Relaxed structures from a DFT study of the reaction Si-O + H2O → Si-OH + H-O of one molecule with one Si-O bond in amorphous Al2SiO5

They can include metastable forms, forms that only their symmetry keeps from distorting, and reference structures, such as a clean host or a free molecule. Many lattices were held, and may come from another functional. Learned potentials proposed many of the starting structures, and made any amorphous part.

A cell of the film after the reaction (28 Al, 2 H, 71 O and 14 Si atoms), relaxed in r2SCAN+rVV10:
115
Lattice="10.8393 -0.0528 -0.0692 -0.0423 11.0346 0.3796 -0.0398 0.3741 11.6081" pbc="T T T"
O 5.755 5.24 0.199
O 4.179 0.191 0.457
Si 4.514 4.287 0.478
O 2.881 8.881 0.47
O 7.435 0.683 0.824
O 0.191 8.799 0.857
Al 9.705 9.869 0.893
O 10.18 0.48 0.957
O 7.207 7.073 1.226
Si 0.463 4.077 1.35
Si 1.65 8.998 1.512
O 0.22 5.609 1.618
O 10.115 3.03 1.768
O 5.459 9.362 1.772
O 1.803 3.377 1.89
O 6.982 3.019 2.073
Al 6.943 8.511 2.096
O 8.549 9.288 2.118
Si 7.226 1.464 2.158
Si 10.133 1.474 2.176
O 4.436 4.078 2.164
O 1.566 10.347 2.378
Al 4.511 10.919 2.606
O 2.003 7.756 2.658
O 3.32 1.295 2.918
Al 3.143 3.055 2.924
O 6.05 0.673 3.012
O 8.671 1.299 3.036
Al 0.579 6.616 3.001
Al 6.007 3.969 3.106
Al 1.865 0.299 3.377
O 0.21 1.126 3.543
O 6.741 5.346 3.734
O 10.247 7.529 3.681
O 3.701 9.8 3.737
O 7.227 7.96 3.819
Al 8.952 8.588 3.758
O 4.781 7.069 3.939
Al 3.356 8.038 3.853
O 1.353 5.473 4.056
O 5.418 2.874 4.363
Si 6.281 6.713 4.407
Al 9.251 0.652 4.655
O 2.97 3.55 4.719
Al 5.953 1.006 4.835
O 8.936 9.95 4.84
Si 1.803 4.7 5.346
O 7.668 1.226 5.55
O 2.887 8.296 5.546
O 2.064 10.954 5.475
Al 3.598 9.982 5.641
O 5.399 10.342 5.557
Si 4.379 3.164 5.736
O 4.662 1.545 6.024
O 6.63 6.592 6.024
O 10.242 0.198 6.072
O 0.7 4.048 6.316
O 5.005 4.576 6.261
O 2.672 5.698 6.317
Al 9.049 9.723 6.677
O 9.171 7.926 6.756
Al 2.017 7.499 6.91
Al 1.021 10.767 6.916
O 7.36 9.485 7.051
Al 7.41 7.701 7.223
Al 7.543 1.758 7.334
O 3.469 3.067 7.258
Al 6.44 5.04 7.276
O 0.962 9.029 7.296
Al 5.668 9.918 7.293
O 7.127 3.428 7.42
Al 3.619 1.114 7.457
O 0.558 6.582 7.547
O 3.864 10.355 7.457
O 1.848 0.918 7.648
Al 3.576 4.854 7.648
O 6.249 0.419 7.809
Al 0.565 4.836 7.9
Al 10.458 7.983 8.008
O 5.629 8.205 7.995
O 7.657 6.152 8.213
O 3.096 7.42 8.246
O 8.795 1.126 8.394
O 4.99 5.684 8.478
O 9.664 9.718 8.459
O 2.16 4.8 8.828
Si 4.556 7.288 8.821
O 0.247 3.065 8.899
O 9.782 4.888 9.044
Al 1.235 1.625 9.132
O 4.199 1.124 9.238
Si 5.731 0.488 9.351
Si 8.749 6.157 9.452
O 9.723 7.392 9.489
Si 9.577 10.955 9.476
O 0.226 0.391 9.723
O 6.587 1.625 10.019
Si 10.141 3.611 10.019
O 6.877 7.67 10.263
O 2.284 2.418 10.373
O 4.374 7.67 10.424
H 6.494 8.563 10.368
Al 2.135 4.221 10.467
O 5.525 10.118 10.497
O 9.049 2.772 10.722
H 3.47 7.479 10.726
Al 8.051 1.377 10.881
Al 3.865 1.829 10.896
O 8.151 5.683 10.887
O 8.767 10.735 10.942
O 0.438 4.25 11.22
O 4.676 3.212 11.452
O 3.082 5.226 11.499
Si 6.948 6.612 11.516
Al 4.448 9.878 11.887

A cell of the film with the gas or its products, at a minimum along the reaction's path (28 Al, 2 H, 71 O and 14 Si atoms), relaxed in r2SCAN+rVV10:
115
Lattice="11.0831 -0.0884 0.2983 -0.0924 10.9986 0.2826 0.3009 0.2823 11.0026" pbc="T T T"
O 2.747 7.145 0.718
Si 1.634 8.322 0.723
O 4.75 0.03 0.928
Si 4.15 6.346 0.918
O 0.224 7.783 1.225
Al 6.741 7.831 1.241
O 8.968 10.724 1.335
O 11.061 1.66 1.407
Al 1.63 2.041 1.439
Al 9.361 1.396 1.538
O 5.235 7.242 1.682
O 2.128 9.52 1.669
O 6.951 3.396 1.83
O 9.358 4.961 1.751
O 3.987 5.09 1.908
Al 9.834 6.827 1.92
O 8.377 7.855 1.905
O 6.607 9.453 2.037
O 1.845 3.626 2.255
Al 8.348 9.535 2.418
Si 5.501 10.557 2.518
O 4.343 2.577 2.578
Si 3.418 3.865 2.708
O 6.53 0.749 2.757
O 2.078 0.881 2.811
Al 8.354 3.956 2.775
Al 6.012 2.373 2.94
O 9.074 2.301 3.059
Al 2.736 10.208 3.108
O 4.397 10.003 3.502
O 9.825 6.617 3.667
Al 1.059 4.274 3.919
O 7.723 5.037 3.966
O 1.34 5.982 4.035
O 8.804 9.924 4.006
O 0.796 2.476 4.264
O 3.135 4.126 4.294
Si 1.448 0.869 4.399
Al 0.118 7.129 4.364
Al 10.076 2.329 4.574
O 6.527 2.822 4.593
O 10.255 4.128 4.578
O 11.121 8.768 4.706
O 10.868 0.329 4.764
O 2.109 10.225 4.808
Al 9.149 5.525 5.016
Si 10.028 9.852 5.011
O 5.324 6.028 5.099
Al 6.606 4.61 5.294
Al 3.926 4.942 5.605
O 4.024 8.215 5.733
O 6.767 8.265 5.74
Al 7.119 1.622 5.79
O 2.072 1.193 5.902
O 8.903 1.981 5.89
O 6.834 10.921 5.902
Si 5.373 7.419 6.049
O 10.201 6.537 6.062
Al 2.58 9.057 6.132
O 5.213 4.018 6.413
O 7.944 5.051 6.386
Si 7.434 9.566 6.455
O 9.185 9.706 6.489
O 2.682 5.223 6.684
O 1.228 8.088 6.849
Si 1.232 1.212 7.256
O 6.562 2.078 7.378
O 11.223 2.347 7.521
Al 9.401 2.209 7.57
O 5.427 6.906 7.577
Al 10.637 6.933 7.674
O 2.77 9.832 7.753
O 0.311 10.792 7.849
Si 5.675 3.344 7.857
O 0.452 5.605 8.014
Si 2.082 5.481 8.117
O 7.405 9.411 8.067
Al 8.133 5.068 8.21
O 9.374 3.758 8.347
Al 1.159 9.147 8.341
Al 9.625 10.139 8.367
O 9.049 0.781 8.49
O 2.205 1.424 8.529
O 8.951 6.616 8.523
O 4.288 3.068 8.632
O 6.591 4.371 8.661
O 10.529 8.425 8.718
O 1.937 3.966 8.892
O 2.837 6.648 8.883
Al 11.087 3.736 9.037
Al 4.549 7.015 9.069
Si 2.917 2.674 9.343
Al 3.508 9.978 9.329
O 4.412 0.442 9.455
H 0.644 1.428 9.482
O 4.83 8.801 9.457
Al 6.528 9.323 9.558
Al 9.058 7.911 9.843
O 11.082 2.028 10.007
O 1.958 9.254 10.095
O 9.154 9.744 10.062
Al 8.683 0.39 10.307
O 6.79 10.914 10.387
Si 5.551 0.867 10.499
O 4.987 6.144 10.488
O 7.319 8.061 10.497
O 6.012 2.385 10.563
O 10.852 4.417 10.619
O 8.181 4.829 10.551
O 2.806 2.416 10.916
H 11.243 2.139 11.042
O 9.847 6.875 11.024
O 8.638 2.088 11.1
Al 7.363 3.35 11.052
Si 9.631 5.261 11.102

A cell of the film with the gas or its products, at a minimum along the reaction's path (28 Al, 2 H, 71 O and 14 Si atoms), relaxed in r2SCAN+rVV10:
115
Lattice="11.0831 -0.0884 0.2983 -0.0924 10.9986 0.2826 0.3009 0.2823 11.0026" pbc="T T T"
Si 1.668 8.398 0.728
O 2.96 7.429 0.774
O 4.777 -0.006 0.868
Si 4.186 6.359 0.918
O 0.025 1.593 1.101
O 0.312 7.67 1.14
Al 6.79 7.743 1.226
Al 1.627 2.034 1.448
O 8.858 10.701 1.465
Al 9.406 1.36 1.556
O 9.454 4.853 1.722
O 1.913 9.66 1.697
O 7.014 3.286 1.848
O 3.722 5.126 1.819
Al 9.887 6.774 1.841
O 5.413 6.954 1.752
O 8.443 7.839 1.834
O 6.546 9.332 2.089
O 1.764 3.594 2.31
O 4.356 2.654 2.535
Al 8.281 9.471 2.49
Si 5.431 10.47 2.496
Si 3.359 3.883 2.695
O 6.405 0.66 2.829
Al 8.409 3.907 2.783
O 2.076 0.962 2.914
Al 5.997 2.324 2.939
O 9.109 2.243 3.074
Al 2.619 10.256 3.142
O 4.271 9.891 3.4
O 9.84 6.619 3.597
Al 1.002 4.276 3.912
O 7.699 5.043 3.882
O 1.319 5.97 4.049
O 8.758 9.837 4.079
O 3.132 4.137 4.286
Al 0.115 7.146 4.315
O 0.073 8.878 4.342
O 0.762 2.524 4.402
Si 1.427 0.923 4.512
O 10.184 4.132 4.513
Al 10.058 2.313 4.602
O 6.545 2.806 4.58
O 10.846 0.344 4.753
Al 9.115 5.565 4.941
O 2.102 10.304 4.886
Si 10.045 9.847 5.007
O 5.309 6.047 5.072
Al 6.58 4.618 5.219
Al 3.921 4.961 5.583
O 4.027 8.248 5.712
O 6.769 8.277 5.726
Al 7.127 1.636 5.808
O 8.912 1.988 5.926
O 10.177 6.568 6.003
Si 5.367 7.438 6.026
O 6.858 10.931 5.964
O 1.94 1.238 6.06
Al 2.59 9.085 6.138
O 7.898 5.133 6.291
O 5.197 4.006 6.365
Si 7.469 9.555 6.451
O 9.229 9.671 6.495
O 2.717 5.308 6.686
O 1.219 8.117 6.808
O 6.633 2.171 7.399
Si 1.164 1.2 7.465
Al 9.281 2.208 7.642
O 5.408 6.928 7.552
Al 10.638 6.992 7.604
O 11.136 2.335 7.842
Si 5.663 3.404 7.847
O 2.786 9.826 7.765
O 0.288 10.743 7.866
O 0.471 5.676 7.962
Al 8.071 5.15 8.088
Si 2.117 5.546 8.116
O 7.477 9.371 8.064
O 9.314 3.853 8.22
Al 1.179 9.138 8.339
Al 9.594 10.092 8.368
O 8.998 0.727 8.473
O 8.947 6.638 8.459
O 4.284 3.104 8.634
O 6.542 4.498 8.595
O 2.191 1.454 8.667
O 10.572 8.382 8.747
Al 11.046 3.919 8.825
O 1.935 4.032 8.87
O 2.817 6.743 8.89
Al 4.559 7.068 9.057
Al 3.558 10.012 9.319
O 4.507 0.459 9.395
Si 2.91 2.739 9.382
O 4.887 8.834 9.441
Al 6.61 9.321 9.572
Al 9.082 7.838 9.843
O 1.976 9.322 10.104
O 9.16 9.652 10.073
Al 8.903 0.347 10.343
O 10.929 0.612 10.302
O 6.887 10.887 10.414
Si 5.646 0.838 10.46
O 6.092 2.364 10.524
O 10.788 4.168 10.51
O 4.942 6.163 10.463
O 7.33 7.986 10.48
O 8.172 4.775 10.579
H 11.241 10.741 10.738
O 2.849 2.532 10.965
O 9.904 6.74 10.968
H 11.296 1.17 11.094
O 8.775 2.077 11.068
Al 7.442 3.268 11.084
Si 9.658 5.121 11.075

A cell of the film with the gas or its products, at a minimum along the reaction's path (28 Al, 2 H, 71 O and 14 Si atoms), relaxed in r2SCAN+rVV10:
115
Lattice="11.0831 -0.0884 0.2983 -0.0924 10.9986 0.2826 0.3009 0.2823 11.0026" pbc="T T T"
O 0.153 1.506 0.816
O 2.955 7.495 0.754
Si 1.648 8.448 0.787
Si 4.159 6.412 0.949
O 4.757 0.047 0.969
O 0.315 7.703 1.233
Al 6.796 7.787 1.283
O 8.915 10.724 1.324
Al 9.55 1.366 1.398
Al 1.664 1.981 1.444
O 9.472 4.936 1.753
O 5.389 7.029 1.766
O 1.934 9.686 1.773
O 7.126 3.275 1.869
O 3.646 5.239 1.899
Al 9.877 6.818 1.906
O 8.444 7.895 1.886
O 6.574 9.41 2.104
O 1.761 3.574 2.272
O 4.384 2.734 2.421
Al 8.33 9.561 2.438
Si 5.438 10.503 2.576
Si 3.345 3.912 2.674
Al 8.552 3.889 2.841
O 6.396 0.705 2.906
Al 6.006 2.383 2.894
O 2.08 0.972 2.977
O 9.281 2.194 2.962
Al 2.632 10.277 3.226
O 4.29 9.896 3.476
O 9.805 6.658 3.665
Al 0.969 4.26 3.88
O 7.705 5.014 3.895
O 8.812 9.948 4.02
O 1.274 5.948 4.057
O 3.139 4.103 4.274
O 0.787 2.541 4.402
O 10.112 4.095 4.414
Al 0.096 7.146 4.377
O 0.06 8.885 4.43
Si 1.443 0.955 4.633
Al 10.087 2.243 4.598
O 6.453 2.835 4.561
O 10.859 0.365 4.817
Al 9.097 5.558 4.971
Si 10.035 9.88 5.027
O 2.119 10.339 4.973
O 5.285 6.041 5.074
Al 6.568 4.625 5.211
Al 3.895 4.943 5.578
Al 7.053 1.616 5.708
O 6.738 8.266 5.745
O 8.805 1.948 5.79
O 3.993 8.234 5.757
Si 5.337 7.42 6.044
O 6.739 10.91 6.003
O 10.174 6.523 6.058
O 1.835 1.234 6.223
Al 2.565 9.079 6.207
O 7.874 5.125 6.323
O 5.188 4.009 6.378
Si 7.409 9.555 6.476
O 9.162 9.708 6.488
O 2.681 5.305 6.665
O 1.186 8.12 6.878
O 10.938 2.479 7.311
O 6.777 2.258 7.353
Al 9.06 2.249 7.533
Si 0.867 1.379 7.577
O 5.393 6.888 7.564
Al 10.625 6.949 7.669
Si 5.722 3.427 7.826
O 2.756 9.806 7.827
O 0.419 5.577 7.978
O 0.214 10.807 8.02
Al 8.046 5.169 8.137
Si 2.057 5.504 8.098
O 7.433 9.363 8.087
O 9.172 3.801 8.334
Al 1.113 9.197 8.389
Al 9.545 10.126 8.377
O 8.931 0.76 8.451
O 8.924 6.646 8.511
O 4.376 2.99 8.603
O 6.501 4.536 8.644
O 2.312 1.395 8.656
O 2.012 3.986 8.848
O 10.515 8.407 8.753
Al 10.909 3.729 8.908
O 2.794 6.67 8.896
Al 4.529 6.98 9.067
H 2.059 0.855 9.434
Si 3.017 2.812 9.401
O 4.874 8.752 9.448
Al 3.556 9.901 9.362
O 4.43 0.38 9.509
O 11.197 1.956 9.477
Al 6.562 9.278 9.588
Al 9.067 7.892 9.868
H 0.359 1.919 10.141
O 9.119 9.726 10.075
O 1.947 9.366 10.157
Al 8.667 0.372 10.29
O 6.786 10.866 10.425
Si 5.574 0.844 10.534
O 10.808 4.329 10.54
O 4.913 6.141 10.516
O 7.33 8.014 10.533
O 6.112 2.346 10.565
O 8.162 4.839 10.633
O 8.78 2.084 10.993
O 2.944 2.501 10.956
O 9.884 6.843 11.019
Al 7.472 3.297 11.095
Si 9.65 5.225 11.106

A cell of the film after the reaction (28 Al, 2 H, 71 O and 14 Si atoms), relaxed in r2SCAN+rVV10:
115
Lattice="11.0831 -0.0884 0.2983 -0.0924 10.9986 0.2826 0.3009 0.2823 11.0026" pbc="T T T"
O 0.115 1.482 0.837
O 2.945 7.43 0.796
Si 1.637 8.383 0.802
O 4.704 -0.011 0.909
Si 4.16 6.356 0.959
O 0.303 7.644 1.25
Al 6.779 7.752 1.271
O 8.874 10.716 1.327
Al 9.515 1.357 1.399
Al 1.631 1.951 1.44
O 9.437 4.932 1.764
O 5.396 6.962 1.775
O 1.918 9.627 1.777
O 7.089 3.277 1.873
O 3.67 5.158 1.89
Al 9.85 6.799 1.915
O 8.423 7.88 1.881
O 6.538 9.379 2.062
O 1.751 3.539 2.285
Al 8.286 9.546 2.433
O 4.358 2.663 2.472
Si 5.41 10.485 2.523
Si 3.336 3.861 2.699
O 6.394 0.682 2.818
Al 8.511 3.885 2.844
Al 5.998 2.354 2.909
O 2.047 0.928 2.956
O 9.228 2.184 2.964
Al 2.618 10.236 3.215
O 4.283 9.895 3.459
O 9.78 6.642 3.675
Al 0.94 4.23 3.872
O 7.68 5.01 3.907
O 1.258 5.917 4.049
O 8.766 9.895 4.026
O 3.131 4.088 4.295
O 0.749 2.505 4.383
O 10.091 4.077 4.412
Al 0.085 7.12 4.368
Si 1.399 0.907 4.586
Al 10.049 2.227 4.582
O 6.456 2.81 4.578
O 11.113 8.767 4.736
O 10.814 0.335 4.778
O 2.092 10.287 4.945
Al 9.085 5.542 4.979
Si 10 9.846 5.021
O 5.27 6.048 5.096
Al 6.552 4.618 5.227
Al 3.877 4.952 5.591
O 6.731 8.268 5.744
Al 7.047 1.626 5.772
O 8.81 1.967 5.84
O 3.99 8.251 5.79
O 6.752 10.92 5.971
O 10.182 6.498 6.066
Si 5.333 7.428 6.064
O 1.802 1.157 6.161
Al 2.559 9.094 6.23
O 7.879 5.096 6.331
O 5.171 4.021 6.396
Si 7.396 9.562 6.473
O 9.152 9.702 6.5
O 2.675 5.309 6.696
O 1.192 8.136 6.908
O 11.02 2.501 7.344
O 6.65 2.203 7.391
Al 9.198 2.258 7.55
Si 0.926 1.371 7.585
O 5.401 6.908 7.588
Al 10.62 6.965 7.672
H 3.202 1.209 7.861
Si 5.704 3.449 7.854
O 2.757 9.855 7.855
O 0.42 5.62 8.021
O 0.234 10.812 8.043
Al 8.083 5.151 8.14
Si 2.057 5.559 8.124
O 7.385 9.385 8.079
O 2.461 1.567 8.386
O 9.238 3.804 8.353
Al 1.115 9.201 8.424
Al 9.57 10.133 8.388
O 8.981 0.783 8.467
O 8.921 6.653 8.502
O 6.544 4.53 8.644
O 4.37 3.121 8.698
O 10.506 8.421 8.762
O 1.991 4.073 8.927
O 2.798 6.735 8.898
Al 10.992 3.74 8.957
Al 4.535 7.001 9.089
O 0.318 2.034 9.191
O 4.419 0.414 9.433
Si 2.981 2.861 9.426
Al 3.519 9.901 9.426
O 4.854 8.766 9.503
Al 6.551 9.284 9.591
Al 9.052 7.886 9.866
O 9.082 9.723 10.067
H 0.479 1.81 10.155
O 1.939 9.291 10.176
Al 8.643 0.371 10.293
O 6.768 10.884 10.403
Si 5.545 0.85 10.504
O 4.904 6.115 10.512
O 7.311 8.002 10.521
O 6.083 2.346 10.593
O 10.799 4.302 10.588
O 8.153 4.83 10.635
O 8.765 2.083 10.984
O 2.893 2.471 10.954
O 9.867 6.831 11.018
Al 7.451 3.295 11.099
Si 9.636 5.213 11.116

A cell of the film after the reaction (28 Al, 2 H, 71 O and 14 Si atoms), relaxed in r2SCAN+rVV10:
115
Lattice="10.8917 -0.079 0.1171 -0.082 11.3773 -0.0126 0.1169 -0.006 10.499" pbc="T T T"
Si 7.941 9.806 0.117
Al 9.349 3.276 0.224
O 3.249 6.609 0.181
O 0.737 11.232 0.202
O 6.129 6.36 0.464
O 1.108 6.049 0.634
Al 3.559 8.347 0.618
O 8.28 8.269 0.674
O 1.811 8.743 0.712
O 10.812 2.569 0.809
O 5.319 0.772 0.861
Al 0.234 7.63 0.855
Al 3.832 2.047 0.979
Si 0.938 10.094 1.279
O 2.111 2.045 1.437
O 7.288 10.645 1.364
O 8.688 4.177 1.538
O 10.457 9.118 1.572
Al 2.597 5.698 1.709
Si 6.621 0.63 1.845
O 7.464 1.995 1.883
O 4.585 8.163 1.934
Si 0.828 2.802 2.04
O 4.265 5.217 2.095
Al 5.481 6.681 2.139
O 10.157 6.752 2.299
O 1.264 4.354 2.422
Al 8.825 7.958 2.36
Si 7.74 3.485 2.648
O 1.762 10.46 2.596
O 4.338 2.375 2.704
O 7.12 7.297 2.844
O 6.395 4.325 2.919
Al 0.421 5.821 3.1
O 0.052 2.067 3.199
O 2.077 6.638 3.166
O 6.155 0.347 3.394
Al 4.728 4.001 3.456
O 8.865 8.919 3.813
O 8.477 3.171 4.043
Al 4.702 1.287 4.096
O 5.079 6.79 4.092
Al 2.251 10.181 4.202
Al 9.579 1.895 4.317
Si 6.428 7.66 4.296
O 6.036 9.263 4.493
O 8.653 0.412 4.597
Al 7.125 10.764 4.638
O 3.688 11.22 4.572
O 3.473 4.814 4.653
Al 3.269 6.691 4.672
O 10.729 5.531 4.801
O 2.252 2.283 4.961
O 5.205 2.767 4.973
O 3.201 8.768 4.965
O 0.844 10.444 5.208
Si 8.773 8.452 5.358
O 7.529 7.371 5.463
Al 4.652 9.975 5.475
Al 2.749 3.737 5.823
O 6.026 -0.015 5.903
O 10.47 1.5 5.855
Si 0.132 6.582 5.915
O 1.722 6.944 5.947
O 10.134 7.881 5.979
O 8.251 9.839 6.032
Si 1.149 1.893 6.084
Al 9.377 -0.045 6.213
Al 5.494 3.493 6.531
O 4.063 6.774 6.53
O 6.069 5.112 6.674
O 1.167 3.417 6.803
Al 2.917 8.199 6.819
Si 0.985 10.638 6.815
O 1.8 0.718 7.002
O 4.461 9.305 7.09
O 3.84 3.479 7.197
Al 6.615 0.631 7.416
O 10.515 5.769 7.377
O 8.353 0.695 7.475
Si 5.207 6.175 7.522
O 1.766 9.433 7.461
O 10.371 10.769 7.517
O 6.42 2.419 7.674
O 8.463 4.077 7.678
O 5.952 7.405 8.332
Si 9.348 5.282 8.362
Al 5.482 9.212 8.536
Al 0.732 3.514 8.571
O 2.707 7.663 8.632
O 5.698 11.133 8.629
Si 7.559 3.154 8.671
O 1.99 5.151 8.72
Al 9.59 0.643 8.829
O 0.097 1.774 8.817
O 4.659 5.302 8.821
H 0.263 8.08 8.834
H 2.337 8.555 8.835
Al 3.422 3.943 8.914
O 8.504 6.444 9.017
O 2.129 2.88 9.372
O 10.22 4.352 9.449
O 0.395 7.396 9.513
O 7.007 9.125 9.532
O 8.522 2.161 9.579
Si 1.969 6.479 9.637
O 6.89 4.037 9.792
Al 7.248 7.312 9.825
O 4.346 9.481 9.948
O 9.085 10.743 9.903
Al 4.591 11.235 9.983
O 3.334 0.876 10.132
Al 1.522 1.415 10.18
Al 5.487 4.859 10.39
O 4.325 3.513 10.493
